Relaxed structures from a DFT study of these cases:
- a Ge dangling bond (backed by two Ge and one O) with added F near the interface of GeO2 on Ge(001)
- a Ge dangling bond (backed by two Ge and one O) near the interface of GeO2 on Ge(001)

They can include metastable forms and reference structures, such as a clean host or a free molecule. Learned potentials proposed many of the starting structures, and made any amorphous part.

A periodic cell (FGe124H6O63, charge -1), relaxed in r2SCAN:
194
Lattice="11.3532 0 0 0 11.3532 0 0.4811 -0.3806 28.5721" pbc="T T T"
O 5.012 4.812 0.095
H 4.34 9.278 0.051
O 5.783 0.567 0.582
O 3.161 2.818 0.809
O 8.575 8.222 0.777
H 11.136 5.419 1.008
Ge 7.21 1.366 1.31
Ge 2.03 7.435 1.288
Ge 9.758 9.466 1.31
Ge 1.969 1.646 1.442
Ge 4.28 4.019 1.504
Ge 10.177 4.353 1.532
Ge 3.861 9.168 1.481
Ge 7.451 7.107 1.659
Ge 8.601 11.185 2.644
Ge 2.945 5.626 2.74
Ge 0.19 8.392 2.657
Ge 3.05 11.174 2.707
Ge 0.179 2.744 2.753
Ge 5.914 2.784 2.827
Ge 5.732 8.352 2.85
Ge 8.741 5.591 3.029
Ge 10.072 1.255 4.083
Ge 4.49 1.251 4.157
Ge 1.551 4.192 4.187
Ge 1.521 9.871 4.151
Ge 7.186 9.852 4.165
Ge 7.257 4.161 4.316
Ge 4.396 6.902 4.269
Ge 10.218 7.041 4.271
Ge 3.016 2.718 5.527
Ge 8.713 2.682 5.595
Ge 2.962 8.412 5.58
Ge 8.676 8.455 5.571
Ge 0.109 11.249 5.591
Ge 5.813 5.544 5.707
Ge 0.206 5.576 5.686
Ge 5.854 11.244 5.654
Ge 1.576 1.316 6.966
Ge 7.287 1.303 7.045
Ge 10.1 4.137 7.029
Ge 7.281 7.014 7.011
Ge 4.394 9.818 7.014
Ge 4.393 4.096 7.051
Ge 1.61 6.996 7.082
Ge 10.064 9.843 7.052
Ge 2.992 -0.088 8.407
Ge 0.182 2.724 8.425
Ge 5.847 2.707 8.434
Ge 8.66 5.561 8.422
Ge 5.842 8.412 8.428
Ge 8.674 -0.1 8.504
Ge 3.014 5.553 8.492
Ge 0.144 8.405 8.456
Ge 1.591 9.835 9.825
Ge 4.411 1.314 9.868
Ge 10.142 1.318 9.886
Ge 1.56 4.132 9.895
Ge 7.24 4.155 9.861
Ge 4.45 7.002 9.882
Ge 10.069 6.97 9.856
Ge 7.237 9.81 9.899
Ge 0.198 -0.139 11.278
Ge 5.778 -0.148 11.29
Ge 2.99 2.718 11.307
F 5.82 2.748 11.255
Ge 8.727 2.78 11.251
Ge 5.845 5.578 11.299
Ge 11.491 5.569 11.284
Ge 3.007 8.435 11.261
Ge 8.673 8.388 11.302
Ge 7.181 1.409 12.556
Ge 1.592 6.998 12.642
Ge 1.612 1.254 12.722
Ge 4.43 4.146 12.729
Ge 10.114 4.153 12.746
Ge 7.232 6.983 12.731
Ge 10.132 9.806 12.692
Ge 4.384 9.815 12.773
Ge 8.624 -0.032 13.87
Ge 11.569 2.681 14.101
Ge 2.973 5.599 14.086
Ge 11.585 8.375 14.123
Ge 5.852 2.719 14.168
Ge 8.671 5.593 14.157
Ge 5.784 8.368 14.171
Ge 2.997 -0.117 14.273
Ge 7.327 9.867 15.316
Ge 10.057 1.234 15.373
Ge 1.626 4.129 15.497
Ge 7.256 4.164 15.585
Ge 4.261 7.017 15.63
Ge 10.173 6.956 15.561
Ge 4.519 1.267 15.67
Ge 1.556 9.771 15.724
Ge 9.166 8.938 16.579
Ge 10.889 10.76 16.727
Ge 8.952 2.877 16.788
Ge 6.034 -0.224 16.904
Ge 3.328 3.041 16.925
Ge 11.348 5.26 16.895
Ge 5.633 5.458 16.895
O 10.111 4.076 17.35
Ge 2.953 8.403 17.288
O 4.491 4.248 17.551
H 6.906 0.618 17.833
H 0.581 5.648 18.233
O 6.381 6.429 18.2
O 8.409 8.814 18.198
O 8.472 2.147 18.344
O 10.81 0.153 18.359
O 2.505 2.482 18.402
Ge 4.709 9.723 18.385
O 2.107 7.438 18.605
O 3.961 11.088 19.249
O 10.687 7.494 19.377
O 6.737 3.894 19.567
Ge 9.201 8.397 19.692
O 5.506 8.748 19.656
O 1.115 9.745 19.723
Ge 8.249 3.016 19.828
Ge 6.359 7.225 19.758
Ge 0.972 8.006 19.82
Ge 11.075 10.793 19.917
Ge 2.607 2.966 20.072
O 9.624 4.017 20.202
O 3.843 4.171 20.321
O 1.126 3.772 20.501
O 7.959 7.468 20.476
O 9.716 9.851 20.536
Ge 5.51 4.411 20.724
Ge 3.971 0.228 20.907
O 11.488 0.743 20.968
O 5.648 6.137 20.954
O 2.864 1.561 21.075
O 8.044 1.908 21.166
Ge 10.954 3.9 21.324
O 5.598 0.695 21.351
O 1.269 7.578 21.493
O 3.499 10.228 21.895
Ge 6.574 1.916 22.116
O 10.882 5.431 22.117
O 5.887 3.529 22.193
O 10.682 2.752 22.607
O 5.693 8.42 22.585
Ge 11.228 1.098 22.656
Ge 0.434 6.734 22.791
O 10.046 -0.009 23.249
Ge 4.422 9.501 23.178
O 3.402 2.833 23.602
O 10.459 7.574 23.622
O 1.279 0.974 23.695
O 7.715 6.431 23.709
O 6.985 1.527 23.752
Ge 6.124 7.183 23.777
O 1.71 6.252 23.896
H 3.92 3.546 23.995
O 4.681 6.146 23.965
O 3.228 8.628 24.107
O 5.021 10.828 24.151
Ge 2.1 2.232 24.592
Ge 9.25 6.736 24.61
Ge 3.193 6.939 24.555
O 7.92 10.352 24.626
Ge 6.559 0.099 24.652
Ge 9.52 -0.28 24.901
O 0.996 3.548 24.883
O 10.05 5.255 25.104
O 6.035 8.238 25.187
O 10.479 9.782 25.554
H 9.496 0.97 25.754
O 2.81 1.518 26.02
Ge 11.243 4.315 25.98
O 8.745 7.636 26.038
O 6.417 0.677 26.297
O 3.097 6.708 26.286
Ge 7.1 8.013 26.541
O 1.699 10.192 26.463
O 10.383 3.009 26.786
O 0.463 7.726 26.884
Ge 11.529 9.444 26.881
Ge 2.656 0.15 27.079
O 0.866 5.107 27.206
O 6.397 6.604 27.285
Ge 1.742 6.633 27.43
O 6.919 9.459 27.509
O 4.196 10.761 27.454
O 8.124 4.355 27.638
Ge 5.935 10.934 27.56
Ge 9.356 3.225 28.209
Ge 6.953 5.403 28.443
O 10.812 9.91 28.411
O 1.776 0.646 28.504
O 8.595 1.652 28.502

A periodic cell (FGe124H6O63, charge +1), relaxed in r2SCAN:
194
Lattice="11.3532 0 0 0 11.3532 0 0.4811 -0.3806 28.5721" pbc="T T T"
H 4.342 9.244 0.04
O 4.981 4.821 0.099
O 5.772 0.55 0.58
O 3.145 2.8 0.813
O 8.564 8.206 0.775
H 11.138 5.397 1.003
Ge 7.201 1.346 1.289
Ge 2.013 7.41 1.262
Ge 9.75 9.449 1.293
Ge 1.948 1.623 1.417
Ge 4.261 4.006 1.495
Ge 10.153 4.338 1.491
Ge 3.845 9.134 1.462
Ge 7.441 7.08 1.631
Ge 0.183 8.372 2.64
Ge 8.582 11.161 2.63
Ge 0.136 2.718 2.706
Ge 2.92 5.608 2.725
Ge 3.035 11.146 2.675
Ge 5.906 2.767 2.805
Ge 5.714 8.311 2.829
Ge 8.738 5.578 3.008
Ge 4.471 1.228 4.116
Ge 10.052 1.233 4.065
Ge 1.487 4.177 4.134
Ge 7.166 9.814 4.138
Ge 1.511 9.852 4.133
Ge 7.25 4.149 4.287
Ge 4.38 6.871 4.261
Ge 10.206 7.03 4.259
Ge 2.938 2.681 5.437
Ge 8.708 2.685 5.572
Ge 2.948 8.387 5.562
Ge 8.661 8.437 5.562
Ge 5.825 11.207 5.619
Ge 11.441 11.224 5.57
Ge 5.81 5.51 5.696
Ge 0.196 5.568 5.677
Ge 1.542 1.299 6.945
Ge 4.285 4.074 6.942
Ge 7.33 1.231 6.994
Ge 10.113 4.11 7.025
Ge 7.249 7.012 7.008
Ge 4.383 9.781 7.004
Ge 10.06 9.821 7.047
Ge 1.616 6.976 7.082
Ge 5.493 2.337 8.127
Ge 0.199 2.722 8.438
Ge 8.735 5.628 8.377
Ge 5.844 8.416 8.447
Ge 2.887 11.158 8.367
Ge 3.031 5.535 8.498
Ge 0.145 8.387 8.451
Ge 8.691 11.236 8.52
F 6.192 3.52 9.452
Ge 4.267 1.144 9.845
Ge 10.153 1.323 9.889
Ge 1.586 4.132 9.904
Ge 4.481 6.981 9.894
Ge 10.107 6.993 9.89
Ge 1.555 9.787 9.856
Ge 7.248 9.818 9.91
Ge 7.612 4.539 10.213
Ge 0.222 -0.113 11.297
Ge 5.788 -0.119 11.286
Ge 3.05 2.726 11.294
Ge 11.527 5.575 11.309
Ge 3.04 8.434 11.272
Ge 8.694 8.419 11.328
Ge 8.817 2.781 11.359
Ge 5.895 5.714 11.466
Ge 7.198 1.419 12.587
Ge 1.661 1.282 12.736
Ge 1.615 7.022 12.668
Ge 10.158 9.834 12.711
Ge 4.467 4.16 12.75
Ge 10.18 4.194 12.835
Ge 4.4 9.848 12.795
Ge 7.292 7.097 12.871
Ge 8.644 -0.005 13.896
Ge 0.282 2.704 14.146
Ge 3.002 5.615 14.101
Ge 5.875 2.742 14.182
Ge 8.721 5.637 14.228
Ge 0.257 8.405 14.157
Ge 3.013 -0.096 14.295
Ge 5.801 8.455 14.25
Ge 10.092 1.265 15.385
Ge 7.347 9.943 15.384
Ge 1.677 4.152 15.542
Ge 7.288 4.188 15.601
Ge 10.224 6.995 15.624
Ge 4.539 1.283 15.685
Ge 4.296 7.033 15.654
Ge 1.583 9.798 15.754
Ge 9.191 8.976 16.613
Ge 10.915 10.789 16.75
Ge 8.976 2.893 16.804
Ge 11.393 5.284 16.947
Ge 5.671 5.479 16.922
Ge 6.047 -0.171 16.97
Ge 3.369 3.058 16.957
O 10.137 4.102 17.323
Ge 2.972 8.415 17.31
O 4.534 4.265 17.564
H 6.884 0.702 17.899
O 6.413 6.468 18.201
O 8.419 8.857 18.213
O 8.484 2.164 18.344
H 0.615 5.618 18.302
O 10.824 0.191 18.365
O 2.543 2.484 18.412
Ge 4.724 9.738 18.419
O 2.106 7.448 18.594
O 3.958 -0.257 19.259
O 10.695 7.52 19.347
O 6.759 3.915 19.567
Ge 9.216 8.419 19.706
O 5.524 8.759 19.67
O 1.125 9.762 19.683
Ge 8.263 3.028 19.842
Ge 6.379 7.236 19.781
Ge 0.975 8.026 19.821
Ge 11.095 10.816 19.924
Ge 2.623 2.975 20.09
O 9.654 4.011 20.181
O 3.865 4.178 20.313
O 1.139 3.784 20.48
O 7.98 7.482 20.485
O 9.74 9.871 20.541
Ge 5.528 4.413 20.734
Ge 3.977 0.237 20.925
O 11.508 0.761 20.974
O 5.66 6.142 20.956
O 2.867 1.566 21.086
O 8.055 1.912 21.167
O 5.609 0.707 21.335
Ge 10.972 3.908 21.322
O 1.261 7.611 21.493
O 3.503 10.226 21.891
Ge 6.586 1.916 22.123
O 10.89 5.452 22.085
O 5.904 3.532 22.198
O 10.702 2.767 22.609
O 5.689 8.415 22.579
Ge 11.235 1.108 22.665
Ge 0.431 6.748 22.788
O 10.047 0 23.244
Ge 4.422 9.497 23.178
O 3.419 2.827 23.604
O 10.453 7.577 23.62
O 1.285 0.971 23.701
O 7.712 6.428 23.703
O 6.994 1.523 23.755
Ge 6.12 7.178 23.772
O 1.705 6.256 23.888
H 3.937 3.538 24
O 4.677 6.141 23.963
O 3.227 8.627 24.108
O 5.02 10.83 24.144
Ge 3.19 6.937 24.546
Ge 6.559 0.094 24.648
Ge 2.115 2.228 24.59
Ge 9.245 6.732 24.603
O 7.92 10.346 24.627
Ge 9.517 -0.28 24.894
O 1.015 3.549 24.884
O 10.051 5.25 25.089
O 6.031 8.239 25.18
O 10.469 9.775 25.551
H 9.497 0.967 25.75
O 2.819 1.503 26.019
Ge 11.24 4.305 25.961
O 8.739 7.617 26.044
O 6.407 0.667 26.297
O 3.084 6.704 26.281
Ge 7.096 8.009 26.53
O 1.7 10.162 26.463
O 10.372 2.998 26.763
O 11.789 7.716 26.907
Ge 11.519 9.436 26.874
Ge 2.652 0.129 27.062
O 0.846 5.093 27.209
O 6.377 6.604 27.28
Ge 1.723 6.617 27.405
O 6.908 9.443 27.517
O 4.185 10.745 27.479
O 8.082 4.319 27.614
Ge 5.926 10.918 27.551
Ge 9.333 3.208 28.17
Ge 6.931 5.389 28.411
O 10.804 9.905 28.411
O 1.76 0.626 28.486
O 8.601 1.628 28.497

A periodic cell (FGe124H6O63, charge +1), relaxed in r2SCAN:
194
Lattice="11.3532 0 0 0 11.3532 0 0.4811 -0.3806 28.5721" pbc="T T T"
H 4.371 9.281 0.047
O 5.041 4.809 0.088
O 5.799 0.575 0.583
O 3.176 2.831 0.812
O 8.591 8.239 0.781
H 11.163 5.433 1.009
Ge 7.226 1.384 1.286
Ge 2.043 7.442 1.26
Ge 9.776 9.483 1.295
Ge 1.98 1.655 1.42
Ge 4.3 4.03 1.493
Ge 10.197 4.362 1.508
Ge 3.876 9.169 1.469
Ge 7.465 7.115 1.64
Ge 0.213 8.406 2.632
Ge 8.624 11.212 2.617
Ge 0.2 2.759 2.738
Ge 2.967 5.646 2.716
Ge 3.066 11.183 2.682
Ge 5.934 2.795 2.813
Ge 5.751 8.361 2.839
Ge 8.76 5.601 3.005
Ge 4.509 1.258 4.131
Ge 10.092 1.27 4.068
Ge 1.538 9.883 4.131
Ge 7.201 9.89 4.126
Ge 1.583 4.208 4.163
Ge 10.236 7.057 4.238
Ge 7.278 4.176 4.297
Ge 4.412 6.912 4.257
Ge 3.054 2.735 5.502
Ge 8.699 8.501 5.509
Ge 8.729 2.695 5.576
Ge 0.237 5.598 5.648
Ge 2.979 8.428 5.561
Ge 0.13 11.263 5.575
Ge 5.868 11.259 5.638
Ge 5.83 5.549 5.693
Ge 1.61 1.337 6.932
Ge 7.277 7.093 6.931
Ge 7.303 1.316 7.032
Ge 10.136 4.154 6.981
Ge 4.415 9.828 7.002
Ge 10.078 9.853 7.03
Ge 4.422 4.096 7.058
Ge 1.629 7.01 7.058
Ge 8.729 5.693 8.279
Ge 3.01 -0.077 8.386
Ge 0.225 2.745 8.389
Ge 0.171 8.427 8.427
Ge 5.844 8.416 8.427
Ge 8.663 -0.105 8.481
Ge 5.893 2.714 8.46
Ge 3.028 5.558 8.465
Ge 7.314 4.327 9.677
Ge 10.197 1.28 9.813
Ge 10.103 6.994 9.838
Ge 1.617 9.838 9.815
Ge 4.425 1.3 9.861
Ge 1.602 4.133 9.881
Ge 4.464 6.965 9.878
Ge 7.239 9.81 9.901
Ge 9.008 3.093 10.934
Ge 2.979 8.375 11.243
Ge 0.227 -0.138 11.274
Ge 3.024 2.701 11.304
Ge 5.885 5.53 11.286
Ge 11.512 5.563 11.262
Ge 8.664 8.367 11.287
Ge 5.643 11.072 11.292
F 7.412 2.301 11.658
Ge 1.577 6.975 12.637
Ge 10.149 9.774 12.647
Ge 1.639 1.24 12.727
Ge 4.443 4.118 12.729
Ge 7.234 6.961 12.729
Ge 10.151 4.188 12.786
Ge 4.287 9.717 12.8
Ge 6.822 1.023 12.94
Ge 8.707 -0.058 13.9
Ge 0.239 2.67 14.097
Ge 2.984 5.588 14.071
Ge 11.567 8.348 14.128
Ge 8.645 5.578 14.173
Ge 5.772 8.334 14.17
Ge 2.953 -0.164 14.3
Ge 5.703 2.688 14.313
Ge 7.297 9.864 15.315
Ge 10.086 1.248 15.4
Ge 1.628 4.131 15.492
Ge 7.244 4.132 15.601
Ge 10.146 6.948 15.574
Ge 4.262 6.987 15.643
Ge 1.53 9.727 15.743
Ge 4.394 1.208 15.786
Ge 9.144 8.939 16.587
Ge 10.882 10.743 16.744
Ge 8.943 2.863 16.806
Ge 11.344 5.266 16.9
Ge 5.617 5.426 16.92
Ge 6.013 11.112 16.929
Ge 3.256 3.03 16.988
O 10.106 4.075 17.311
Ge 2.945 8.38 17.306
O 4.494 4.189 17.544
H 6.9 0.623 17.823
H 0.584 5.625 18.241
O 6.334 6.441 18.193
O 8.379 8.82 18.19
O 8.462 2.138 18.347
O 10.789 0.145 18.356
O 2.383 2.551 18.446
Ge 4.702 9.702 18.415
O 2.084 7.424 18.598
O 3.957 11.085 19.238
O 10.671 7.508 19.321
O 6.781 3.925 19.58
Ge 9.186 8.395 19.684
O 5.502 8.735 19.673
O 1.099 9.744 19.7
Ge 8.271 3.011 19.845
Ge 6.347 7.206 19.777
Ge 0.947 8.005 19.818
Ge 11.063 10.794 19.928
Ge 2.594 2.973 20.132
O 9.686 3.97 20.164
O 3.889 4.125 20.286
O 7.959 7.443 20.458
O 9.7 9.846 20.526
O 1.173 3.826 20.637
Ge 5.535 4.392 20.744
Ge 3.975 0.222 20.908
O 11.461 0.757 20.964
O 5.636 6.122 20.963
O 2.841 1.529 21.072
O 8.059 1.895 21.166
O 5.604 0.713 21.305
Ge 10.949 3.905 21.37
O 1.233 7.572 21.482
O 3.517 10.203 21.868
Ge 6.588 1.897 22.12
O 10.823 5.45 22.127
O 5.913 3.515 22.207
O 10.647 2.745 22.631
O 5.7 8.403 22.578
Ge 11.208 1.095 22.664
Ge 0.408 6.737 22.799
O 10.039 -0.031 23.242
Ge 4.428 9.485 23.168
O 3.407 2.819 23.572
O 10.448 7.592 23.631
O 1.27 0.973 23.684
O 7.005 1.496 23.745
O 7.713 6.423 23.716
Ge 6.121 7.172 23.782
O 1.697 6.251 23.884
H 3.936 3.52 23.971
O 4.676 6.137 23.959
O 3.223 8.621 24.088
O 5.022 10.825 24.124
Ge 3.187 6.933 24.538
Ge 2.107 2.229 24.572
Ge 9.246 6.739 24.615
O 7.919 10.328 24.642
Ge 6.559 0.077 24.65
Ge 9.517 -0.292 24.898
O 1.018 3.559 24.866
O 10.065 5.265 25.099
O 6.024 8.239 25.183
O 10.487 9.778 25.553
H 9.495 0.965 25.741
O 2.82 1.513 25.999
Ge 11.26 4.318 25.961
O 8.739 7.634 26.047
O 6.404 0.675 26.288
O 3.094 6.715 26.273
Ge 7.094 8.025 26.533
O 1.717 10.181 26.47
O 10.402 3.009 26.768
O 0.453 7.729 26.914
Ge 11.538 9.449 26.878
Ge 2.66 0.156 27.067
O 0.873 5.104 27.204
O 6.386 6.621 27.29
Ge 1.742 6.631 27.409
O 6.913 9.464 27.513
O 4.194 10.778 27.493
O 8.154 4.384 27.624
Ge 5.935 10.941 27.56
Ge 9.374 3.237 28.18
Ge 6.968 5.416 28.421
O 10.824 9.934 28.408
O 1.776 0.671 28.489
O 8.602 1.673 28.483

A periodic cell (FGe124H6O63, charge +1), relaxed in HSE06:
194
Lattice="11.3532 0 0 0 11.3532 0 0.4811 -0.3806 28.5721" pbc="T T T"
O 4.988 4.857 0.134
H 4.31 9.304 0.052
O 5.786 0.557 0.575
O 3.135 2.841 0.85
O 8.563 8.253 0.812
H 11.138 5.439 1.024
Ge 7.184 1.381 1.296
Ge 2.006 7.441 1.271
Ge 9.75 9.49 1.312
Ge 1.946 1.66 1.44
Ge 4.253 4.045 1.516
Ge 10.156 4.374 1.51
Ge 3.833 9.177 1.482
Ge 7.432 7.127 1.645
Ge 0.178 8.402 2.649
Ge 8.589 11.222 2.624
Ge 0.144 2.758 2.734
Ge 2.909 5.652 2.737
Ge 3.027 11.185 2.704
Ge 5.887 2.793 2.82
Ge 5.713 8.37 2.843
Ge 8.719 5.606 3.012
Ge 10.052 1.271 4.08
Ge 1.5 9.884 4.144
Ge 7.161 9.906 4.125
Ge 4.465 1.263 4.15
Ge 1.505 4.21 4.166
Ge 7.235 4.177 4.299
Ge 4.366 6.924 4.255
Ge 10.199 7.053 4.252
Ge 2.964 2.727 5.487
Ge 8.669 8.524 5.493
Ge 8.687 2.7 5.581
Ge 2.938 8.431 5.57
Ge 11.444 11.262 5.585
Ge 0.173 5.585 5.682
Ge 5.783 5.56 5.681
Ge 5.839 11.269 5.653
Ge 7.228 7.133 6.892
Ge 1.534 1.351 6.963
Ge 4.322 4.115 6.999
Ge 10.059 4.142 7.029
Ge 4.374 9.84 7.002
Ge 10.046 9.853 7.036
Ge 7.287 1.32 7.052
Ge 1.584 7.008 7.061
Ge 8.639 5.729 8.268
Ge 2.951 -0.083 8.384
Ge 5.744 2.688 8.38
Ge 5.818 8.439 8.418
Ge 11.475 8.401 8.443
Ge 8.664 -0.104 8.507
Ge 0.153 2.743 8.458
Ge 2.982 5.563 8.47
Ge 6.925 4.502 9.493
Ge 1.628 9.778 9.814
Ge 10.251 1.172 9.895
Ge 4.368 1.288 9.854
Ge 1.578 4.129 9.897
Ge 4.438 6.987 9.859
Ge 10.049 6.968 9.861
Ge 7.235 9.811 9.891
F 8.417 3.585 10.258
Ge 5.763 -0.147 11.268
Ge 3.006 2.704 11.314
Ge 11.486 5.54 11.278
Ge 5.804 5.583 11.347
Ge 3.03 8.409 11.269
Ge 8.668 8.391 11.3
Ge 0.292 11.123 11.314
Ge 9.059 2.419 11.614
Ge 7.152 1.34 12.621
Ge 1.583 6.985 12.641
Ge 7.274 6.96 12.739
Ge 10.146 9.775 12.704
Ge 1.66 1.224 12.751
Ge 4.408 4.125 12.754
Ge 4.396 9.805 12.783
Ge 10.23 4.149 12.879
Ge 8.641 -0.075 13.917
Ge 2.97 5.592 14.102
Ge 0.247 8.359 14.148
Ge 0.31 2.645 14.188
Ge 5.853 2.723 14.177
Ge 8.7 5.577 14.188
Ge 5.802 8.339 14.162
Ge 3.022 -0.145 14.3
Ge 7.33 9.823 15.343
Ge 10.078 1.22 15.396
Ge 1.69 4.114 15.562
Ge 7.279 4.153 15.586
Ge 10.208 6.938 15.586
Ge 4.286 7.003 15.636
Ge 4.544 1.242 15.678
Ge 1.574 9.752 15.743
Ge 9.193 8.918 16.59
Ge 10.907 10.74 16.744
Ge 8.956 2.853 16.8
Ge 11.372 5.241 16.927
Ge 5.668 5.45 16.901
Ge 6.052 11.107 16.922
Ge 3.388 3.019 16.958
O 10.12 4.061 17.29
Ge 2.97 8.386 17.302
O 4.561 4.218 17.54
H 6.954 0.603 17.816
O 6.413 6.438 18.17
O 8.441 8.804 18.193
O 8.454 2.151 18.341
H 0.581 5.61 18.278
O 10.823 0.126 18.36
O 2.572 2.444 18.409
Ge 4.719 9.716 18.411
O 2.104 7.41 18.571
O 10.7 7.479 19.337
O 3.987 11.072 19.268
O 6.773 3.917 19.578
O 5.543 8.726 19.624
Ge 6.385 7.206 19.746
Ge 9.225 8.375 19.688
O 1.122 9.706 19.658
Ge 8.263 3.018 19.838
Ge 0.978 7.976 19.802
Ge 11.107 10.765 19.919
Ge 2.635 2.949 20.078
O 9.667 3.979 20.168
O 3.873 4.149 20.287
O 1.139 3.738 20.447
O 7.981 7.443 20.45
O 9.751 9.821 20.52
Ge 5.525 4.404 20.721
Ge 3.999 0.223 20.927
O 5.644 6.13 20.913
O 11.556 0.681 20.98
O 2.9 1.556 21.08
O 8.049 1.916 21.166
O 5.619 0.712 21.34
Ge 10.985 3.878 21.302
O 1.247 7.572 21.473
O 3.534 10.221 21.9
Ge 6.588 1.922 22.123
O 10.927 5.404 22.09
O 5.9 3.528 22.181
O 10.719 2.717 22.562
O 5.683 8.395 22.584
Ge 11.278 1.074 22.655
Ge 0.431 6.724 22.781
Ge 4.44 9.492 23.19
O 10.108 -0.033 23.255
O 3.412 2.882 23.638
O 10.443 7.539 23.6
O 1.321 0.996 23.694
O 7.702 6.416 23.704
O 6.986 1.541 23.755
Ge 6.116 7.165 23.774
O 1.712 6.272 23.879
H 3.93 3.584 24.041
O 4.672 6.142 23.975
O 3.248 8.626 24.12
O 5.054 10.821 24.137
Ge 2.114 2.255 24.605
Ge 9.233 6.721 24.597
Ge 3.19 6.94 24.553
O 7.936 10.384 24.62
Ge 6.572 0.114 24.652
Ge 9.54 -0.276 24.892
O 0.983 3.542 24.9
O 10.042 5.256 25.106
O 6.037 8.231 25.167
O 10.452 9.782 25.597
H 9.532 0.991 25.722
O 2.805 1.541 26.037
Ge 11.229 4.316 25.977
O 8.72 7.618 26.021
O 6.409 0.674 26.297
O 3.071 6.703 26.281
Ge 7.089 8.019 26.523
O 1.681 10.228 26.467
O 10.361 3.026 26.79
O 0.47 7.757 26.943
Ge 11.529 9.466 26.898
Ge 2.652 0.169 27.078
O 0.834 5.122 27.207
O 6.38 6.627 27.288
Ge 1.727 6.629 27.417
O 6.884 9.455 27.493
O 4.186 10.783 27.469
Ge 5.923 10.935 27.551
O 8.088 4.361 27.658
Ge 9.329 3.241 28.194
Ge 6.926 5.426 28.429
O 10.831 9.928 28.438
O 1.779 0.656 28.509
O 8.585 1.678 28.523
